Relaxed structures from a DFT study of a regular Si-O bond near the interface of amorphous ZrO2 on amorphous SiO2

They can include metastable forms and reference structures, such as a clean host or a free molecule. Learned potentials proposed many of the starting structures, and made any amorphous part.

A reaction's end (H2O150Si35Zr40), relaxed in HSE06:
227
Lattice="11 0 0 0 11 0 0 0 24.5741" pbc="T T T"
O 7.033 3.703 0.092
Zr 8.041 7.38 0.136
Si 8.001 2.395 0.21
Zr 3.297 10.785 0.263
O 0.75 8.74 0.511
O 1.208 3.293 0.575
O 7.046 1.274 0.95
Zr 4.328 7.607 0.93
O 9.306 2.831 1.103
Zr 10.612 4.667 1.18
O 6.236 8.027 1.236
O 1.608 0.292 1.304
Zr 10.796 10.377 1.333
O 9.022 8.747 1.415
O 8.723 5.875 1.519
Zr 7.265 10.111 1.506
O 3.974 0.903 1.913
O 3.411 9.286 1.937
O 9.04 0.16 2.024
Zr 2.229 2.138 2.115
O 0.647 5.902 2.331
O 3.447 6.71 2.518
O 4.176 3.388 2.558
Zr 5.665 1.976 2.754
O 0.196 1.532 2.988
O 7.386 3.036 3.018
O 0.207 9.129 2.991
O 5.847 10.818 2.966
Zr 9.27 1.918 3.149
Zr 7.888 5.006 3.213
O 9.821 4.163 3.257
Zr 1.67 7.674 3.291
O 7.539 9.143 3.328
Zr 9.344 8.294 3.443
O 1.602 3.539 3.465
Zr 3.728 10.482 3.553
Zr 3.977 5.074 3.732
O 5.963 5.504 3.682
O 2.554 1.041 3.977
O 8.207 0.61 4.416
Zr 0.384 5.032 4.386
O 8.342 6.666 4.364
O 10.932 7.142 4.474
O 2.739 8.798 4.552
O 5.353 1.712 4.685
O 2.206 6.013 4.663
Zr 6.708 10.11 4.9
Zr 1.137 2.028 5.056
O 10 2.368 5.246
O 4.711 10.178 5.259
O 3.877 3.892 5.401
O 9.262 9.091 5.353
O 7.624 4.428 5.497
O 6.179 8.185 5.531
O 0.29 0.194 5.698
Zr 6.554 6.231 5.742
O 4.498 6.3 5.665
O 1.263 3.913 5.888
Zr 9.218 0.394 6.147
O 10.174 5.33 6.083
Zr 4.154 8.385 6.231
Zr 9.836 7.335 6.302
Zr 4.462 2.202 6.425
Zr 9.053 3.663 6.637
O 2.429 1.639 6.702
Zr 2.769 5.17 6.681
O 7.324 10.675 6.757
O 8.064 6.767 7.143
O 0.476 8.08 7.217
Zr 0.899 10.121 7.226
O 8.398 1.859 7.25
O 2.828 9.706 7.411
O 4.899 0.555 7.625
O 3.18 7.022 7.565
O 5.93 2.874 7.685
O 9.882 10.356 7.824
O 3.44 3.684 8.026
O 5.106 8.738 7.99
O 1.258 5.526 8.111
O 0.071 3.031 8.155
O 5.834 5.755 8.218
Zr 6.785 0.974 8.324
Zr 1.863 2.238 8.632
O 8.844 4.258 8.566
O 1.007 0.395 8.77
Zr 1.673 7.42 8.9
Zr 7.807 6.031 9.064
Zr 4.022 10.351 9.06
Zr 5.136 3.993 9.354
Zr 10.856 4.631 9.354
O 9.81 6.503 9.377
Zr 4.907 7.363 9.436
O 3.393 1.296 9.643
O 8.444 1.087 9.744
O 0.426 8.916 9.748
O 6.083 10.441 9.698
O 3.194 8.506 9.756
Zr 10.163 10.761 9.814
O 6.938 7.599 9.914
O 3.797 5.789 10.057
O 6.002 2.202 10.161
O 6.914 4.603 10.295
O 1.42 3.553 10.429
O 1.088 6.257 10.6
Zr 8.008 2.873 10.697
O 9.079 9.273 10.784
O 9.856 3.716 11.011
O 4.025 3.644 11.148
Zr 10.418 7.645 11.051
Zr 7.063 9.36 11.103
O 10.897 0.961 11.15
O 5.122 8.33 11.429
O 3.898 10.582 11.423
Zr 4.222 1.668 11.55
Zr 2.623 5.075 11.587
Zr 0.275 2.631 12.041
O 8.942 6.628 12.034
O 7.317 10.869 12.304
Si 4.193 9.299 12.355
O 2.396 1.902 12.511
O 7.928 2.382 12.568
O 0.391 7.76 12.735
O 5.482 1.594 13.048
O 7.268 8.2 13.143
Si 7.034 1.175 13.198
O 1.002 4.343 13.176
O 3.493 5.895 13.177
O 2.937 8.692 13.172
H 9.684 10.249 13.445
Si 8.386 7.031 13.469
O 5.213 9.729 13.574
H 10.143 10.757 13.738
O 0.322 1.865 13.903
Si 1.861 1.426 13.993
O 2.008 10.858 14.158
O 7.698 5.842 14.311
Si 0.073 7.566 14.294
Si 6.173 8.661 14.302
O 9.468 7.749 14.443
O 9.638 4.169 14.488
Si 4.327 6.042 14.546
Si 2.314 9.345 14.533
Si 0.237 4.561 14.629
O 5.367 7.304 14.577
O 7.456 0.896 14.731
O 5.061 4.611 14.783
O 0.445 6.133 14.902
O 2.772 2.167 15.079
O 0.964 8.658 15.067
Si 8.382 4.779 15.332
O 7.051 9.372 15.46
O 3.373 9.296 15.751
O 7.21 3.813 15.928
O 3.491 6.303 15.928
Si 7.646 10.841 15.918
O 0.682 3.851 16.01
Si 5.593 3.91 16.147
O 4.926 2.461 16.449
O 9.175 10.899 16.472
Si 3.381 2.002 16.562
O 9.057 5.519 16.597
O 3.103 0.512 17.084
O 0.281 1.421 17.052
O 6.772 0.273 17.197
Si 3.345 9.94 17.23
Si 0.878 2.929 17.314
O 5.066 4.821 17.398
Si 4.226 6.218 17.378
O 2.48 2.908 17.56
O 5.367 7.338 17.621
Si 9.986 0.649 17.663
O 4.742 9.817 17.955
Si 8.926 5.731 18.182
O 2.341 9.098 18.174
Si 6.152 10.386 18.373
O 9.134 1.796 18.456
O 3.129 6.522 18.527
O 7.643 6.574 18.528
O 0.154 3.448 18.673
O 10.209 6.531 18.72
O 7.019 9.065 18.728
Si 6.446 7.552 18.804
O 10.365 10.574 18.814
O 8.712 4.326 18.933
Si 2.595 7.894 19.239
Si 9.679 3.096 19.266
O 5.993 0.296 19.675
O 1.22 7.57 19.946
Si 10.677 7.22 20.093
O 5.875 7.183 20.273
Si 9.889 10.202 20.319
O 3.61 8.395 20.415
O 9.89 8.595 20.441
O 8.411 10.75 20.653
Si 7.009 0.504 20.891
O 9.651 2.885 20.884
O 7.198 2.086 21.04
O 10.473 6.171 21.317
Si 4.694 7.577 21.302
O 10.899 10.914 21.372
Si 8.348 2.863 21.855
O 3.933 6.282 21.901
O 7.789 4.33 22.22
O 6.295 10.947 22.216
O 5.369 8.493 22.479
Si 0.428 0.356 22.825
O 1.002 1.888 22.804
O 1.035 7.534 22.804
O 5.191 4.237 22.894
Si 10.668 6.61 22.866
O 2.592 4.124 22.992
Si 3.868 5.157 23.081
O 1.718 10.304 23.145
Si 6.106 9.732 23.227
O 8.548 2.078 23.274
O 9.421 7.483 23.343
Si 6.679 4.632 23.37
Si 1.97 2.819 23.735
Si 1.581 8.708 23.733
O 6.775 6.162 23.789
O 10.78 5.389 23.933
O 10.438 0.069 24.039
O 7.483 9.358 23.995
O 3.161 8.646 24.093
O 3.093 1.815 24.335
O 3.911 5.945 24.484
O 5.248 10.272 24.509

A reaction's end (H2O150Si35Zr40), relaxed in HSE06:
227
Lattice="11 0 0 0 11 0 0 0 24.5741" pbc="T T T"
O 7.034 3.696 0.111
Zr 8.045 7.364 0.148
Si 8.003 2.385 0.21
Zr 3.306 10.78 0.236
O 0.759 8.752 0.522
O 1.228 3.286 0.568
O 7.047 1.258 0.937
Zr 4.334 7.609 0.918
O 9.311 2.813 1.101
Zr 10.614 4.647 1.16
O 1.635 0.283 1.289
O 6.243 8.012 1.251
O 9.025 8.729 1.42
Zr 10.81 10.396 1.364
O 8.736 5.854 1.511
Zr 7.264 10.09 1.507
O 3.983 0.891 1.897
O 3.407 9.269 1.922
O 9.028 0.14 2.03
Zr 2.237 2.123 2.104
O 0.66 5.87 2.311
O 3.455 6.697 2.506
O 4.169 3.371 2.555
Zr 5.664 1.959 2.745
O 0.185 1.46 2.954
O 7.386 3.013 3.009
O 0.21 9.117 2.996
O 5.842 10.797 2.961
Zr 9.266 1.892 3.146
O 9.823 4.136 3.246
Zr 7.897 4.982 3.204
Zr 1.664 7.649 3.269
O 7.538 9.126 3.33
Zr 9.344 8.277 3.434
O 1.574 3.489 3.46
Zr 3.725 10.461 3.533
Zr 3.986 5.069 3.722
O 5.969 5.482 3.67
O 2.553 1.017 3.964
O 8.197 0.589 4.419
Zr 0.39 4.997 4.371
O 8.344 6.645 4.352
O 10.929 7.109 4.445
O 2.736 8.772 4.532
O 2.205 5.985 4.648
O 5.354 1.686 4.674
Zr 6.695 10.089 4.891
Zr 1.138 1.987 5.055
O 10.006 2.331 5.228
O 4.696 10.158 5.25
O 9.271 9.068 5.346
O 3.881 3.865 5.389
O 7.625 4.4 5.475
O 6.165 8.156 5.504
O 4.486 6.276 5.631
O 0.287 0.159 5.709
Zr 6.549 6.2 5.728
O 1.272 3.88 5.88
Zr 9.214 0.354 6.142
O 10.178 5.293 6.058
Zr 4.142 8.358 6.196
Zr 9.84 7.297 6.273
Zr 4.462 2.172 6.414
Zr 9.053 3.627 6.613
O 2.428 1.609 6.694
Zr 2.776 5.126 6.67
O 7.312 10.644 6.748
O 8.068 6.739 7.107
O 0.487 8.026 7.178
Zr 0.868 10.076 7.244
O 8.41 1.822 7.254
O 2.792 9.64 7.434
O 4.883 0.528 7.622
O 3.241 6.965 7.584
O 5.937 2.835 7.667
O 9.855 10.304 7.825
O 5.096 8.738 7.935
O 3.446 3.644 8.018
O 0.076 3.019 8.139
O 1.267 5.505 8.109
O 5.841 5.699 8.151
Zr 6.776 0.939 8.309
O 8.853 4.245 8.518
Zr 1.857 2.212 8.624
O 0.964 0.39 8.76
Zr 1.701 7.404 8.862
Zr 7.814 5.999 9.016
Zr 4.015 10.31 9.059
Zr 5.148 3.957 9.348
Zr 10.847 4.602 9.349
Zr 4.905 7.32 9.341
O 9.795 6.47 9.377
O 3.365 1.235 9.648
O 6.899 7.617 9.739
O 0.464 8.895 9.68
O 6.063 10.402 9.682
O 8.427 1.012 9.755
O 3.241 8.458 9.763
Zr 10.158 10.718 9.82
O 5.997 2.161 10.142
O 3.865 5.732 10.054
O 6.934 4.569 10.275
O 1.419 3.533 10.419
O 1.156 6.276 10.596
Zr 7.987 2.797 10.717
O 9.101 9.177 10.779
O 9.845 3.599 10.956
Zr 10.505 7.619 11.047
Zr 7.07 9.297 11.04
O 4.025 3.595 11.14
O 10.894 0.889 11.175
O 5.174 8.337 11.54
O 3.897 10.537 11.473
Zr 4.192 1.613 11.553
Zr 2.659 5.044 11.58
Zr 0.276 2.583 12.036
O 9.541 6.19 12.161
O 7.365 7.301 12.282
O 7.28 10.749 12.334
O 2.381 1.856 12.514
H 6.448 7.16 12.55
Si 4.222 9.301 12.465
O 7.931 2.262 12.575
O 0.41 8.068 12.703
O 5.474 1.552 13.025
O 3.57 5.886 13.144
Si 7.004 1.077 13.212
O 1.036 4.308 13.155
Si 8.535 6.696 13.286
O 2.955 8.651 13.252
O 5.133 9.797 13.742
H 7.369 8.77 13.781
O 0.304 1.835 13.897
Si 1.841 1.401 14.006
Si 10.987 7.663 14.199
O 9.348 7.771 14.227
O 2.007 10.84 14.195
O 7.766 5.676 14.26
O 9.678 4.052 14.536
Si 4.393 6.078 14.518
O 5.475 7.325 14.496
Si 6.156 8.818 14.541
Si 0.246 4.583 14.583
Si 2.268 9.319 14.578
O 0.336 6.185 14.72
O 7.365 0.841 14.77
O 5.118 4.647 14.79
O 2.738 2.192 15.072
O 0.88 8.667 15.097
Si 8.42 4.681 15.361
O 3.297 9.271 15.825
O 3.539 6.367 15.88
O 6.774 9.51 15.877
O 7.215 3.773 15.988
O 0.751 3.988 16.001
Si 7.535 10.955 16.093
Si 5.595 3.934 16.168
O 4.88 2.506 16.459
O 9.1 10.998 16.536
Si 3.334 2.042 16.562
O 9.092 5.48 16.593
O 0.22 1.548 17.036
O 3.02 0.553 17.07
Si 0.857 3.04 17.302
Si 3.293 9.992 17.266
O 6.766 0.501 17.404
O 5.075 4.885 17.394
Si 4.224 6.277 17.355
O 2.455 2.958 17.57
O 5.326 7.427 17.625
Si 9.95 0.764 17.689
O 4.704 9.941 17.97
Si 8.926 5.806 18.158
O 2.313 9.161 18.243
O 7.657 6.714 18.377
O 9.112 1.917 18.483
O 3.093 6.561 18.477
Si 6.092 10.495 18.464
O 0.123 3.58 18.651
O 10.211 6.608 18.693
Si 6.441 7.63 18.779
O 6.958 9.161 18.785
O 10.358 10.691 18.832
O 8.682 4.451 18.993
Si 2.591 7.915 19.247
Si 9.664 3.216 19.283
O 5.888 0.312 19.823
O 1.231 7.577 19.979
Si 10.676 7.268 20.084
O 5.915 7.17 20.245
Si 9.871 10.262 20.318
O 3.645 8.381 20.399
O 9.897 8.652 20.411
O 8.381 10.789 20.648
O 9.661 2.971 20.897
Si 6.994 0.549 20.953
O 7.21 2.132 21.05
O 10.447 6.208 21.296
Si 4.737 7.572 21.28
O 10.866 10.948 21.398
Si 8.359 2.909 21.866
O 3.981 6.28 21.893
O 6.345 0.012 22.319
O 7.791 4.366 22.252
O 5.409 8.52 22.437
Si 0.418 0.368 22.844
O 1.002 1.895 22.806
O 1.023 7.53 22.814
O 5.19 4.222 22.915
Si 10.656 6.606 22.855
O 2.596 4.127 22.975
Si 3.874 5.159 23.074
O 1.705 10.304 23.141
Si 6.129 9.732 23.241
O 8.563 2.1 23.271
O 9.409 7.471 23.343
Si 6.67 4.634 23.398
Si 1.985 2.82 23.723
Si 1.575 8.709 23.735
O 6.739 6.163 23.825
O 10.771 5.371 23.908
O 7.499 9.34 24.007
O 10.443 0.086 24.07
O 3.162 8.646 24.07
O 3.111 1.806 24.305
O 3.892 5.951 24.474
O 5.256 10.222 24.535
